Relaxed crystal structures

MgSn2Sb2 (R-3m), relaxed in r2SCAN+rVV10:
{"group": "R-3m", "cell": {"a": 4.293, "c": 26.271}, "sites": [["Mg", "3a", 0, 0, 0], ["Sn", "6c", 0, 0, 0.2064], ["Sb", "6c", 0, 0, 0.3996]]}

TlSn2Sb (Pmmn), relaxed in r2SCAN+rVV10:
{"group": "Pmmn", "origin": 2, "cell": {"a": 4.661, "b": 9.337, "c": 6.622}, "sites": [["Sn", "4e", 0.25, 0.9953, 0.123], ["Sb", "2a", 0.25, 0.25, 0.3565], ["Tl", "2b", 0.25, 0.75, 0.3821]]}

CdSnSb2 (Pmma), relaxed in r2SCAN+rVV10:
{"group": "Pmma", "cell": {"a": 4.741, "b": 4.491, "c": 12.983}, "sites": [["Sb", "2e", 0.25, 0, 0.0612], ["Cd", "2f", 0.25, 0.5, 0.1904], ["Sb", "2f", 0.25, 0.5, 0.6944], ["Sn", "2e", 0.25, 0, 0.5608]]}

CdSn2Sb2 (I41/amd), relaxed in r2SCAN+rVV10:
{"group": "I4_1/amd", "origin": 1, "cell": {"a": 4.608, "c": 32.635}, "sites": [["Cd", "4a", 0, 0, 0], ["Sb", "8e", 0, 0, 0.2014], ["Sn", "8e", 0, 0, 0.4001]]}

InSn2Sb (Pmma), relaxed in r2SCAN+rVV10:
{"group": "Pmma", "cell": {"a": 4.643, "b": 4.662, "c": 13.037}, "sites": [["Sn", "2e", 0.25, 0, 0.062], ["In", "2f", 0.25, 0.5, 0.1802], ["Sb", "2f", 0.25, 0.5, 0.6903], ["Sn", "2e", 0.25, 0, 0.5623]]}

InSn3Sb (C2/m), relaxed in r2SCAN+rVV10:
{"group": "C2/m", "cell": {"a": 24.043, "b": 4.618, "c": 6.542, "beta": 105.83}, "sites": [["Sn", "4i", 0.2477, 0, 0.1233], ["In", "4i", 0.8488, 0, 0.7113], ["Sn", "4i", 0.4526, 0, 0.3136], ["Sn", "4i", 0.0521, 0, 0.9403], ["Sb", "4i", 0.6486, 0, 0.5394]]}

InSn3Sb (C2/m), relaxed in r2SCAN+rVV10:
{"group": "C2/m", "cell": {"a": 15.357, "b": 4.622, "c": 11.332, "beta": 119.39}, "sites": [["Sn", "4i", 0.3026, 0, 0.072], ["Sn", "4i", 0.1008, 0, 0.281], ["In", "4i", 0.9007, 0, 0.4707], ["Sb", "4i", 0.7023, 0, 0.6807], ["Sn", "4i", 0.4953, 0, 0.8723]]}

InSn3Sb (C2/m), relaxed in r2SCAN:
{"group": "C2/m", "cell": {"a": 15.434, "b": 4.648, "c": 11.392, "beta": 119.45}, "sites": [["Sn", "4i", 0.2977, 0, 0.0759], ["Sn", "4i", 0.099, 0, 0.2696], ["Sb", "4i", 0.9009, 0, 0.4792], ["In", "4i", 0.6998, 0, 0.6748], ["Sn", "4i", 0.5042, 0, 0.8775]]}

InSn3Sb (Cm), relaxed in r2SCAN+rVV10:
{"group": "Cm", "cell": {"a": 15.341, "b": 4.617, "c": 11.322, "beta": 119.45}, "sites": [["In", "2a", 0, 0, 0], ["In", "2a", 0.4032, 0, 0.5984], ["Sn", "2a", 0.003, 0, 0.2502], ["Sn", "2a", 0.1996, 0, 0.053], ["Sn", "2a", 0.2034, 0, 0.8054], ["Sn", "2a", 0.5991, 0, 0.4028], ["Sn", "2a", 0.604, 0, 0.6553], ["Sn", "2a", 0.8031, 0, 0.1996], ["Sb", "2a", 0.4007, 0, 0.8471], ["Sb", "2a", 0.7991, 0, 0.4486]]}

InSn3Sb (Cm), relaxed in r2SCAN+rVV10:
{"group": "Cm", "cell": {"a": 11.196, "b": 5.838, "c": 8.6, "beta": 105.31}, "sites": [["In", "2a", 0, 0, 0], ["In", "2a", 0.2005, 0, 0.7957], ["Sn", "2a", 0.246, 0, 0.2424], ["Sn", "2a", 0.8539, 0, 0.6557], ["Sn", "2a", 0.6055, 0, 0.3977], ["Sn", "2a", 0.8033, 0, 0.2023], ["Sn", "2a", 0.0516, 0, 0.449], ["Sn", "2a", 0.3997, 0, 0.5906], ["Sb", "2a", 0.4465, 0, 0.049], ["Sb", "2a", 0.6492, 0, 0.8518]]}
